Relaxed structures from a DFT study of these cases, among others:
- the reaction Al(OCH3)* + F* + CH3OH(g) → Al(OCH3)2* + HF(g) at a top Al atom (originally bonded to 4 F and 2 O) on amorphous AlOF
- the reaction Al(OCH3)2* + F* → Al vacancy + AlF(OCH3)2(g) at a top Al atom (originally bonded to 4 F and 2 O) on amorphous AlOF
- the reaction Al* + 3 F* → Al vacancy + AlF3(g) at a top Al atom (originally bonded to 4 F and 2 O) on amorphous AlOF
- the reaction Al* + 3 F* + 2 CH3OH(g) → Al vacancy + AlF(OCH3)2(g) + 2 HF(g) at a top Al atom (originally bonded to 4 F and 2 O) on amorphous AlOF
- the vacancy left by removing a top Al atom (originally bonded to 4 F and 2 O) and 3 F on amorphous AlOF
- gaseous AlF(OCH3)2
- the reaction Al(OCH3)* + F* + Si(CH3)3(OCH3)(g) → Al(OCH3)2* + SiF(CH3)3(g) at a top Al atom (originally bonded to 4 F and 2 O) on amorphous AlOF
- the reaction Al* + 3 F* + 2 Si(CH3)3(OCH3)(g) → Al vacancy + AlF(OCH3)2(g) + 2 SiF(CH3)3(g) at a top Al atom (originally bonded to 4 F and 2 O) on amorphous AlOF

They can include metastable forms and reference structures, such as a clean host or a free molecule. Learned potentials proposed many of the starting structures, and made any amorphous part.

A slab (Al36C2F34H6O38), relaxed in r2SCAN+rVV10 with the first 50 atoms held:
116
Lattice="11.8 0 0 0 11.8 0 0 0 30" pbc="T T F"
F 10.697 7.894 6
F 9.956 0.698 6.312
F 0.081 10.541 6.388
F 7.578 2.884 6.626
F 10.168 3.12 6.922
Al 11.182 9.065 7.038
F 0.736 4.896 7.112
F 4.406 11.67 7.09
F 0.494 1.266 7.216
F 5.581 4.692 7.21
Al 8.903 1.732 7.39
Al 10.992 11.716 7.613
F 3.149 5.864 7.743
O 7.801 0.434 7.751
O 10.007 10.14 7.834
Al 11.315 3.894 7.93
F 7.989 8.231 7.868
F 2.638 10.022 7.952
Al 6.657 3.512 8.078
O 0.449 8.503 8.326
O 5.63 2.116 8.474
Al 1.987 4.706 8.517
Al 3.735 11.307 8.586
O 10.121 1.186 8.706
Al 4.669 5.369 8.722
Al 6.506 0.613 8.793
F 8.25 3.054 8.789
O 0.904 3.211 8.783
F 10.396 4.955 8.819
Al 1.187 1.349 8.881
O 0.516 11.398 8.9
O 2.969 1.115 9.017
O 3.532 3.892 8.958
O 5.281 7.063 9.12
Al 8.951 9.459 9.069
Al 6.886 7.761 9.151
Al 1.305 9.852 9.228
F 1.041 6.029 9.378
O 5.343 11.234 9.398
Al 4.187 2.355 9.492
O 6.14 4.533 9.494
Al 11.675 7.544 9.806
O 9.956 8.141 9.762
O 7.263 9.385 9.835
O 7.86 6.577 10.014
F 2.766 10.49 10.148
Al 9.255 0.782 10.188
F 3.42 5.972 10.242
F 9.342 10.8 10.253
O 7.462 0.971 10.381
F 0.816 1.464 10.616
O 0.754 8.882 10.709
Al 5.93 10.292 10.814
Al 6.999 5.269 10.883
Al 4.445 7.221 10.912
O 4.895 8.908 11.015
O 4.952 2.048 11.071
Al 9.277 7.058 11.083
O 10.995 6.376 11.197
Al 6.698 2.134 11.497
F 2.445 3.462 11.53
O 10.071 1.246 11.593
O 7.501 3.694 11.647
O 5.603 6.063 11.696
F 0.01 3.526 11.789
O 4.71 11.163 11.989
F 2.674 1.11 12.159
Al 1.165 2.182 12.159
O 3.222 7.797 12.238
O 8.298 5.943 12.35
Al 3.755 9.613 12.292
Al 11.596 5.199 12.352
O 9.176 8.253 12.413
Al 0.653 9.363 12.388
F 6.962 9.975 12.357
Al 4.538 1.05 12.606
O 2.114 10.264 12.843
Al 10.62 0.271 12.864
O 10.992 10.269 12.855
O 6.358 1.309 13.042
O 1.442 5.427 12.986
Al 2.878 4.176 13.125
O 0.465 0.874 13.209
Al 8.36 4.301 13.158
F 0.719 7.891 13.279
Al 9.287 9.793 13.308
F 4.132 2.91 13.362
O 10.253 4.656 13.459
Al 5.549 5.994 13.452
Al 2.418 6.862 13.504
O 9.02 11.582 13.618
O 3.843 5.552 13.682
Al 8.221 7.329 13.701
F 8.533 2.687 13.827
F 1.691 2.995 13.756
Al 1.913 11.731 13.847
O 6.39 7.504 13.856
F 4.696 9.405 13.872
Al 6.472 9.333 14.014
O 6.728 4.744 14.067
F 3.604 0.469 14.151
Al 7.556 0.684 14.204
O 8.191 9.051 14.474
H 11.009 3.097 14.649
F 6.517 11.005 14.634
C 10.732 4.147 14.741
F 8.852 6.371 14.931
H 11.594 4.732 15.061
F 2.505 7.432 15.062
C 6.503 4.32 15.444
F 1.39 11.312 15.356
H 9.947 4.26 15.484
H 6.963 3.347 15.601
H 5.43 4.235 15.619
F 7.632 1.241 15.762
H 6.939 5.058 16.118

A slab (Al36C2F34H6O38), relaxed in r2SCAN+rVV10 with the first 50 atoms held:
116
Lattice="11.8 0 0 0 11.8 0 0 0 30" pbc="T T F"
F 10.697 7.894 6
F 9.956 0.698 6.312
F 0.081 10.541 6.388
F 7.578 2.884 6.626
F 10.168 3.12 6.922
Al 11.182 9.065 7.038
F 0.736 4.896 7.112
F 4.406 11.67 7.09
F 0.494 1.266 7.216
F 5.581 4.692 7.21
Al 8.903 1.732 7.39
Al 10.992 11.716 7.613
F 3.149 5.864 7.743
O 7.801 0.434 7.751
O 10.007 10.14 7.834
Al 11.315 3.894 7.93
F 7.989 8.231 7.868
F 2.638 10.022 7.952
Al 6.657 3.512 8.078
O 0.449 8.503 8.326
O 5.63 2.116 8.474
Al 1.987 4.706 8.517
Al 3.735 11.307 8.586
O 10.121 1.186 8.706
Al 4.669 5.369 8.722
Al 6.506 0.613 8.793
F 8.25 3.054 8.789
O 0.904 3.211 8.783
F 10.396 4.955 8.819
Al 1.187 1.349 8.881
O 0.516 11.398 8.9
O 2.969 1.115 9.017
O 3.532 3.892 8.958
O 5.281 7.063 9.12
Al 8.951 9.459 9.069
Al 6.886 7.761 9.151
Al 1.305 9.852 9.228
F 1.041 6.029 9.378
O 5.343 11.234 9.398
Al 4.187 2.355 9.492
O 6.14 4.533 9.494
Al 11.675 7.544 9.806
O 9.956 8.141 9.762
O 7.263 9.385 9.835
O 7.86 6.577 10.014
F 2.766 10.49 10.148
Al 9.255 0.782 10.188
F 3.42 5.972 10.242
F 9.342 10.8 10.253
O 7.462 0.971 10.381
F 0.812 1.425 10.614
O 0.753 8.886 10.708
Al 5.934 10.291 10.813
Al 7.008 5.25 10.906
Al 4.446 7.224 10.894
O 4.898 8.909 11.011
O 4.963 2.036 11.081
O 11.002 6.387 11.144
Al 9.275 7.047 11.063
Al 6.721 2.141 11.526
F 2.443 3.408 11.507
O 10.048 1.212 11.62
F 0.014 3.497 11.694
O 7.496 3.697 11.724
O 5.584 6.065 11.681
O 4.726 11.152 12
F 2.655 1.075 12.19
Al 1.134 2.152 12.156
Al 11.652 5.175 12.214
O 3.22 7.795 12.225
O 8.239 5.948 12.312
Al 3.756 9.603 12.287
O 9.192 8.207 12.432
Al 0.654 9.359 12.388
F 6.968 9.921 12.393
Al 4.546 1.043 12.609
O 2.118 10.251 12.844
Al 10.599 0.242 12.893
O 1.449 5.419 12.893
O 10.985 10.239 12.883
O 6.381 1.275 13.065
Al 2.85 4.156 13.091
O 0.45 0.843 13.21
F 10.343 4.705 13.213
Al 8.296 4.437 13.343
F 0.708 7.872 13.258
Al 9.292 9.732 13.334
F 4.094 2.883 13.362
Al 5.47 5.976 13.425
Al 2.394 6.851 13.472
O 8.997 11.514 13.648
F 1.635 3.005 13.727
O 3.781 5.54 13.67
Al 8.2 7.251 13.675
Al 1.926 11.731 13.833
O 6.369 7.447 13.871
F 4.694 9.368 13.869
F 8.66 2.911 14.013
O 6.503 4.647 14.023
Al 6.464 9.249 14.024
F 3.632 0.449 14.156
Al 7.507 0.557 14.234
O 8.204 8.938 14.507
O 8.709 5.882 14.701
F 6.511 10.903 14.692
F 2.469 7.417 15.035
C 6.257 4.211 15.384
F 1.422 11.311 15.35
H 5.21 3.928 15.481
H 6.88 3.345 15.599
F 7.619 1.197 15.751
H 10.495 5.765 15.754
C 9.416 5.78 15.933
H 6.49 5.018 16.083
H 9.134 4.855 16.437
H 9.172 6.627 16.576

A slab (Al36C2F34H6O38), relaxed in r2SCAN+rVV10 with the first 50 atoms held:
116
Lattice="11.8 0 0 0 11.8 0 0 0 30" pbc="T T F"
F 10.697 7.894 6
F 9.956 0.698 6.312
F 0.081 10.541 6.388
F 7.578 2.884 6.626
F 10.168 3.12 6.922
Al 11.182 9.065 7.038
F 0.736 4.896 7.112
F 4.406 11.67 7.09
F 0.494 1.266 7.216
F 5.581 4.692 7.21
Al 8.903 1.732 7.39
Al 10.992 11.716 7.613
F 3.149 5.864 7.743
O 7.801 0.434 7.751
O 10.007 10.14 7.834
Al 11.315 3.894 7.93
F 7.989 8.231 7.868
F 2.638 10.022 7.952
Al 6.657 3.512 8.078
O 0.449 8.503 8.326
O 5.63 2.116 8.474
Al 1.987 4.706 8.517
Al 3.735 11.307 8.586
O 10.121 1.186 8.706
Al 4.669 5.369 8.722
Al 6.506 0.613 8.793
F 8.25 3.054 8.789
O 0.904 3.211 8.783
F 10.396 4.955 8.819
Al 1.187 1.349 8.881
O 0.516 11.398 8.9
O 2.969 1.115 9.017
O 3.532 3.892 8.958
O 5.281 7.063 9.12
Al 8.951 9.459 9.069
Al 6.886 7.761 9.151
Al 1.305 9.852 9.228
F 1.041 6.029 9.378
O 5.343 11.234 9.398
Al 4.187 2.355 9.492
O 6.14 4.533 9.494
Al 11.675 7.544 9.806
O 9.956 8.141 9.762
O 7.263 9.385 9.835
O 7.86 6.577 10.014
F 2.766 10.49 10.148
Al 9.255 0.782 10.188
F 3.42 5.972 10.242
F 9.342 10.8 10.253
O 7.462 0.971 10.381
F 0.82 1.458 10.616
O 0.754 8.884 10.708
Al 5.936 10.293 10.817
Al 6.997 5.269 10.898
Al 4.442 7.227 10.906
O 4.896 8.912 11.013
O 4.942 2.043 11.073
Al 9.274 7.057 11.079
O 11.002 6.387 11.173
Al 6.686 2.129 11.489
F 2.44 3.452 11.533
O 10.069 1.233 11.599
O 7.48 3.68 11.684
O 5.589 6.066 11.695
F 0.007 3.513 11.774
O 4.725 11.164 11.997
F 2.676 1.102 12.173
Al 1.165 2.169 12.162
O 3.223 7.799 12.234
Al 11.634 5.196 12.282
O 8.253 5.925 12.348
Al 3.762 9.613 12.296
O 9.18 8.231 12.427
Al 0.653 9.365 12.386
F 6.985 9.95 12.353
Al 4.547 1.049 12.621
O 2.119 10.259 12.843
Al 10.619 0.261 12.874
O 10.984 10.258 12.856
O 6.364 1.337 13.047
O 1.44 5.43 12.962
Al 2.864 4.174 13.129
O 0.47 0.857 13.202
Al 8.275 4.3 13.217
F 10.255 4.701 13.232
F 0.717 7.887 13.27
Al 9.282 9.785 13.325
F 4.114 2.909 13.372
Al 5.512 6.014 13.449
Al 2.406 6.87 13.499
O 3.815 5.558 13.686
Al 8.207 7.304 13.697
O 9.033 11.585 13.659
F 1.661 3.003 13.754
Al 1.921 11.727 13.846
O 6.383 7.503 13.865
F 4.701 9.402 13.872
O 8.62 2.712 14.034
Al 6.482 9.34 14.022
O 6.633 4.733 14.075
F 3.615 0.463 14.158
Al 7.591 0.78 14.218
H 10.658 2.541 14.502
O 8.202 9.012 14.493
F 6.542 11.008 14.591
F 8.833 6.198 14.827
C 9.698 2.708 15
F 2.505 7.457 15.049
F 1.393 11.312 15.354
H 9.759 3.665 15.523
C 6.39 4.328 15.454
H 6.732 3.306 15.594
H 9.519 1.931 15.74
H 5.319 4.377 15.654
F 7.464 1.171 15.833
H 6.927 5.001 16.123

A slab (Al36C2F34H6O38), relaxed in r2SCAN+rVV10 with the first 50 atoms held:
116
Lattice="11.8 0 0 0 11.8 0 0 0 30" pbc="T T F"
F 10.697 7.894 6
F 9.956 0.698 6.312
F 0.081 10.541 6.388
F 7.578 2.884 6.626
F 10.168 3.12 6.922
Al 11.182 9.065 7.038
F 0.736 4.896 7.112
F 4.406 11.67 7.09
F 0.494 1.266 7.216
F 5.581 4.692 7.21
Al 8.903 1.732 7.39
Al 10.992 11.716 7.613
F 3.149 5.864 7.743
O 7.801 0.434 7.751
O 10.007 10.14 7.834
Al 11.315 3.894 7.93
F 7.989 8.231 7.868
F 2.638 10.022 7.952
Al 6.657 3.512 8.078
O 0.449 8.503 8.326
O 5.63 2.116 8.474
Al 1.987 4.706 8.517
Al 3.735 11.307 8.586
O 10.121 1.186 8.706
Al 4.669 5.369 8.722
Al 6.506 0.613 8.793
F 8.25 3.054 8.789
O 0.904 3.211 8.783
F 10.396 4.955 8.819
Al 1.187 1.349 8.881
O 0.516 11.398 8.9
O 2.969 1.115 9.017
O 3.532 3.892 8.958
O 5.281 7.063 9.12
Al 8.951 9.459 9.069
Al 6.886 7.761 9.151
Al 1.305 9.852 9.228
F 1.041 6.029 9.378
O 5.343 11.234 9.398
Al 4.187 2.355 9.492
O 6.14 4.533 9.494
Al 11.675 7.544 9.806
O 9.956 8.141 9.762
O 7.263 9.385 9.835
O 7.86 6.577 10.014
F 2.766 10.49 10.148
Al 9.255 0.782 10.188
F 3.42 5.972 10.242
F 9.342 10.8 10.253
O 7.462 0.971 10.381
F 0.799 1.424 10.609
O 0.75 8.886 10.708
Al 5.932 10.295 10.814
Al 7.012 5.25 10.903
Al 4.443 7.232 10.882
O 4.892 8.915 11.005
O 4.969 2.038 11.075
Al 9.277 7.052 11.065
O 10.991 6.376 11.159
Al 6.726 2.143 11.53
F 2.439 3.409 11.494
O 10.038 1.221 11.624
F 0.008 3.496 11.711
O 7.508 3.704 11.729
O 5.592 6.081 11.668
O 4.72 11.157 11.997
Al 1.139 2.152 12.144
F 2.652 1.073 12.176
O 3.22 7.796 12.223
Al 11.61 5.171 12.264
O 8.289 5.95 12.308
Al 3.749 9.61 12.282
O 9.178 8.22 12.431
Al 0.646 9.36 12.387
F 6.962 9.925 12.387
Al 4.55 1.049 12.609
O 2.11 10.254 12.841
Al 10.595 0.238 12.886
O 1.441 5.409 12.894
O 10.976 10.238 12.881
O 6.377 1.275 13.062
Al 2.856 4.153 13.078
O 0.443 0.851 13.204
F 4.109 2.89 13.338
Al 8.371 4.439 13.327
F 0.703 7.869 13.251
Al 9.277 9.743 13.342
O 10.34 4.668 13.417
Al 5.442 6.007 13.406
Al 2.379 6.847 13.461
F 1.668 2.983 13.721
O 3.776 5.542 13.655
Al 8.175 7.258 13.662
O 8.995 11.528 13.653
Al 1.922 11.737 13.828
F 6.452 4.695 13.905
O 6.346 7.46 13.855
F 4.68 9.38 13.87
F 8.476 2.879 14.039
Al 6.452 9.273 14.023
F 3.622 0.458 14.15
Al 7.514 0.606 14.254
H 11.062 3.055 14.546
O 8.184 8.94 14.506
C 10.865 4.121 14.656
O 8.516 5.865 14.745
F 6.507 10.924 14.678
H 11.786 4.638 14.926
F 2.455 7.4 15.029
F 1.406 11.321 15.342
H 10.139 4.265 15.448
F 7.651 1.15 15.803
C 8.089 5.772 16.108
H 7.123 6.266 16.251
H 7.985 4.721 16.382
H 8.825 6.245 16.76

A slab (Al36C2F34H6O38), relaxed in r2SCAN+rVV10 with the first 50 atoms held:
116
Lattice="11.8 0 0 0 11.8 0 0 0 30" pbc="T T F"
F 10.697 7.894 6
F 9.956 0.698 6.312
F 0.081 10.541 6.388
F 7.578 2.884 6.626
F 10.168 3.12 6.922
Al 11.182 9.065 7.038
F 0.736 4.896 7.112
F 4.406 11.67 7.09
F 0.494 1.266 7.216
F 5.581 4.692 7.21
Al 8.903 1.732 7.39
Al 10.992 11.716 7.613
F 3.149 5.864 7.743
O 7.801 0.434 7.751
O 10.007 10.14 7.834
Al 11.315 3.894 7.93
F 7.989 8.231 7.868
F 2.638 10.022 7.952
Al 6.657 3.512 8.078
O 0.449 8.503 8.326
O 5.63 2.116 8.474
Al 1.987 4.706 8.517
Al 3.735 11.307 8.586
O 10.121 1.186 8.706
Al 4.669 5.369 8.722
Al 6.506 0.613 8.793
F 8.25 3.054 8.789
O 0.904 3.211 8.783
F 10.396 4.955 8.819
Al 1.187 1.349 8.881
O 0.516 11.398 8.9
O 2.969 1.115 9.017
O 3.532 3.892 8.958
O 5.281 7.063 9.12
Al 8.951 9.459 9.069
Al 6.886 7.761 9.151
Al 1.305 9.852 9.228
F 1.041 6.029 9.378
O 5.343 11.234 9.398
Al 4.187 2.355 9.492
O 6.14 4.533 9.494
Al 11.675 7.544 9.806
O 9.956 8.141 9.762
O 7.263 9.385 9.835
O 7.86 6.577 10.014
F 2.766 10.49 10.148
Al 9.255 0.782 10.188
F 3.42 5.972 10.242
F 9.342 10.8 10.253
O 7.462 0.971 10.381
F 0.779 1.447 10.605
O 0.751 8.878 10.707
Al 7.002 5.266 10.895
Al 4.469 7.223 10.936
Al 6.003 10.33 10.857
O 4.928 2.049 11.075
Al 9.243 7.093 11.084
O 5.026 8.89 11.141
O 10.957 6.393 11.199
Al 6.671 2.136 11.447
F 2.38 3.424 11.532
O 10.037 1.233 11.622
O 7.517 3.661 11.667
O 5.577 6.008 11.718
F 11.755 3.49 11.792
O 4.744 11.162 12.034
F 7.359 10.481 12.107
F 2.654 1.085 12.162
Al 1.118 2.123 12.161
O 3.253 7.785 12.248
Al 11.58 5.179 12.284
O 8.194 5.925 12.359
O 8.967 8.274 12.389
Al 0.569 9.383 12.382
Al 3.813 9.596 12.362
Al 4.533 1.053 12.627
O 10.83 10.219 12.745
Al 10.601 0.192 12.855
O 2.1 10.222 12.857
O 6.386 1.374 13.029
O 1.381 5.412 12.963
Al 2.78 4.129 13.129
Al 8.822 9.929 13.11
O 0.447 0.8 13.196
Al 8.274 4.311 13.196
F 10.185 4.658 13.239
F 0.709 7.885 13.246
F 4.06 2.869 13.369
Al 5.446 5.809 13.46
Al 2.368 6.86 13.475
O 3.743 5.479 13.682
Al 8.05 7.349 13.655
O 9.024 11.68 13.707
F 1.593 2.963 13.759
Al 1.908 11.689 13.856
F 4.753 9.435 13.958
Al 7.763 1.084 14.098
O 8.622 2.74 14.126
O 6.613 4.555 14.054
O 6.255 7.21 14.095
F 3.598 0.448 14.157
O 7.814 9.114 14.366
H 10.605 2.533 14.787
F 8.82 6.345 14.798
Al 6.141 8.807 14.851
F 2.52 7.443 15.021
C 9.622 2.78 15.192
F 1.382 11.325 15.376
C 6.401 4.232 15.457
F 7.21 0.822 15.636
H 6.42 3.152 15.591
H 9.657 3.779 15.625
H 5.423 4.604 15.77
H 9.342 2.066 15.966
H 7.17 4.715 16.061
F 5.776 8.943 16.438

A slab (Al36C2F34H6O38), relaxed in r2SCAN+rVV10 with the first 50 atoms held:
116
Lattice="11.8 0 0 0 11.8 0 0 0 30" pbc="T T F"
F 10.697 7.894 6
F 9.956 0.698 6.312
F 0.081 10.541 6.388
F 7.578 2.884 6.626
F 10.168 3.12 6.922
Al 11.182 9.065 7.038
F 0.736 4.896 7.112
F 4.406 11.67 7.09
F 0.494 1.266 7.216
F 5.581 4.692 7.21
Al 8.903 1.732 7.39
Al 10.992 11.716 7.613
F 3.149 5.864 7.743
O 7.801 0.434 7.751
O 10.007 10.14 7.834
Al 11.315 3.894 7.93
F 7.989 8.231 7.868
F 2.638 10.022 7.952
Al 6.657 3.512 8.078
O 0.449 8.503 8.326
O 5.63 2.116 8.474
Al 1.987 4.706 8.517
Al 3.735 11.307 8.586
O 10.121 1.186 8.706
Al 4.669 5.369 8.722
Al 6.506 0.613 8.793
F 8.25 3.054 8.789
O 0.904 3.211 8.783
F 10.396 4.955 8.819
Al 1.187 1.349 8.881
O 0.516 11.398 8.9
O 2.969 1.115 9.017
O 3.532 3.892 8.958
O 5.281 7.063 9.12
Al 8.951 9.459 9.069
Al 6.886 7.761 9.151
Al 1.305 9.852 9.228
F 1.041 6.029 9.378
O 5.343 11.234 9.398
Al 4.187 2.355 9.492
O 6.14 4.533 9.494
Al 11.675 7.544 9.806
O 9.956 8.141 9.762
O 7.263 9.385 9.835
O 7.86 6.577 10.014
F 2.766 10.49 10.148
Al 9.255 0.782 10.188
F 3.42 5.972 10.242
F 9.342 10.8 10.253
O 7.462 0.971 10.381
F 0.778 1.412 10.6
O 0.748 8.881 10.709
Al 7.015 5.249 10.908
Al 4.472 7.223 10.924
Al 6.003 10.328 10.859
O 4.937 2.047 11.077
Al 9.245 7.086 11.073
O 5.023 8.889 11.137
O 10.96 6.391 11.172
Al 6.689 2.151 11.466
F 2.381 3.387 11.515
O 10.032 1.222 11.631
F 11.768 3.466 11.71
O 7.524 3.674 11.737
O 5.57 6.008 11.708
O 4.747 11.153 12.037
Al 1.1 2.099 12.148
F 7.35 10.416 12.148
F 2.64 1.058 12.18
Al 11.587 5.146 12.21
O 8.202 5.933 12.309
O 3.259 7.778 12.254
O 8.994 8.241 12.418
Al 0.564 9.382 12.384
Al 3.815 9.589 12.361
Al 4.545 1.049 12.63
O 10.82 10.203 12.768
Al 10.583 0.177 12.866
O 1.37 5.397 12.913
O 2.102 10.21 12.86
O 6.381 1.363 13.036
Al 2.756 4.108 13.108
Al 8.827 9.895 13.143
O 0.434 0.78 13.191
F 10.226 4.608 13.169
F 0.696 7.873 13.231
Al 8.298 4.416 13.327
F 4.035 2.858 13.361
Al 5.376 5.803 13.437
Al 2.34 6.845 13.454
Al 8.034 7.269 13.624
F 1.554 2.958 13.737
O 3.697 5.465 13.674
O 9.002 11.668 13.72
Al 1.92 11.693 13.84
F 6.451 4.512 13.918
F 4.782 9.42 13.962
Al 7.74 1.094 14.127
O 6.236 7.162 14.086
F 3.616 0.435 14.156
O 8.563 2.778 14.201
O 7.851 9.009 14.409
H 10.579 2.394 14.657
O 8.574 5.853 14.673
Al 6.148 8.758 14.851
F 2.474 7.414 15.009
C 9.661 2.71 15.157
F 1.401 11.334 15.367
H 9.83 3.69 15.597
F 7.205 0.746 15.652
H 9.401 2.006 15.949
C 8.348 5.803 16.089
H 7.742 4.929 16.338
H 7.818 6.695 16.429
F 5.811 8.848 16.449
H 9.302 5.749 16.615

A slab (Al36C2F34H6O38), relaxed in r2SCAN+rVV10 with the first 50 atoms held:
116
Lattice="11.8 0 0 0 11.8 0 0 0 30" pbc="T T F"
F 10.697 7.894 6
F 9.956 0.698 6.312
F 0.081 10.541 6.388
F 7.578 2.884 6.626
F 10.168 3.12 6.922
Al 11.182 9.065 7.038
F 0.736 4.896 7.112
F 4.406 11.67 7.09
F 0.494 1.266 7.216
F 5.581 4.692 7.21
Al 8.903 1.732 7.39
Al 10.992 11.716 7.613
F 3.149 5.864 7.743
O 7.801 0.434 7.751
O 10.007 10.14 7.834
Al 11.315 3.894 7.93
F 7.989 8.231 7.868
F 2.638 10.022 7.952
Al 6.657 3.512 8.078
O 0.449 8.503 8.326
O 5.63 2.116 8.474
Al 1.987 4.706 8.517
Al 3.735 11.307 8.586
O 10.121 1.186 8.706
Al 4.669 5.369 8.722
Al 6.506 0.613 8.793
F 8.25 3.054 8.789
O 0.904 3.211 8.783
F 10.396 4.955 8.819
Al 1.187 1.349 8.881
O 0.516 11.398 8.9
O 2.969 1.115 9.017
O 3.532 3.892 8.958
O 5.281 7.063 9.12
Al 8.951 9.459 9.069
Al 6.886 7.761 9.151
Al 1.305 9.852 9.228
F 1.041 6.029 9.378
O 5.343 11.234 9.398
Al 4.187 2.355 9.492
O 6.14 4.533 9.494
Al 11.675 7.544 9.806
O 9.956 8.141 9.762
O 7.263 9.385 9.835
O 7.86 6.577 10.014
F 2.766 10.49 10.148
Al 9.255 0.782 10.188
F 3.42 5.972 10.242
F 9.342 10.8 10.253
O 7.462 0.971 10.381
F 0.752 1.412 10.597
O 0.769 8.871 10.709
Al 5.944 10.307 10.81
Al 7.024 5.239 10.917
Al 4.472 7.212 10.918
O 4.957 2.04 11.059
Al 9.276 7.038 11.059
O 5.012 8.874 11.135
O 10.99 6.366 11.154
Al 6.706 2.167 11.497
F 2.427 3.38 11.474
O 10.007 1.146 11.666
F 11.796 3.454 11.727
O 7.524 3.685 11.734
O 5.591 6.033 11.696
O 4.724 11.133 12.045
F 2.661 1.052 12.087
Al 1.141 2.103 12.136
F 7.198 10.519 12.183
Al 11.611 5.148 12.25
O 8.274 5.926 12.301
O 3.26 7.762 12.266
O 9.131 8.199 12.422
Al 0.719 9.3 12.399
Al 3.86 9.547 12.43
Al 4.482 1.051 12.57
Al 10.625 0.143 12.887
O 1.448 5.369 12.867
O 11.038 10.145 12.932
O 2.167 10.188 12.905
O 6.349 1.251 13.006
Al 2.839 4.11 13.06
O 0.468 0.776 13.191
F 0.724 7.8 13.24
F 4.099 2.84 13.312
Al 8.379 4.44 13.376
O 10.357 4.678 13.421
Al 5.431 5.924 13.441
Al 9.357 9.612 13.43
Al 2.392 6.791 13.473
Al 7.335 11.729 13.497
Al 8.105 7.235 13.64
F 1.664 2.929 13.705
O 3.763 5.473 13.671
O 9.055 11.396 13.687
F 6.445 4.615 13.911
Al 1.897 11.653 13.888
O 6.313 7.343 13.963
F 4.742 9.334 13.994
F 3.552 0.468 14.142
F 8.487 2.963 14.196
O 8.173 8.867 14.541
H 11.048 3.084 14.591
C 10.898 4.16 14.664
O 8.518 5.865 14.732
F 6.539 10.843 14.739
Al 6.338 8.95 14.84
H 0.045 4.651 14.888
F 2.431 7.334 15.043
F 1.344 11.264 15.393
H 10.201 4.366 15.469
C 8.129 5.79 16.109
H 7.184 6.313 16.283
H 8.01 4.743 16.389
F 5.973 8.747 16.43
H 8.899 6.249 16.732
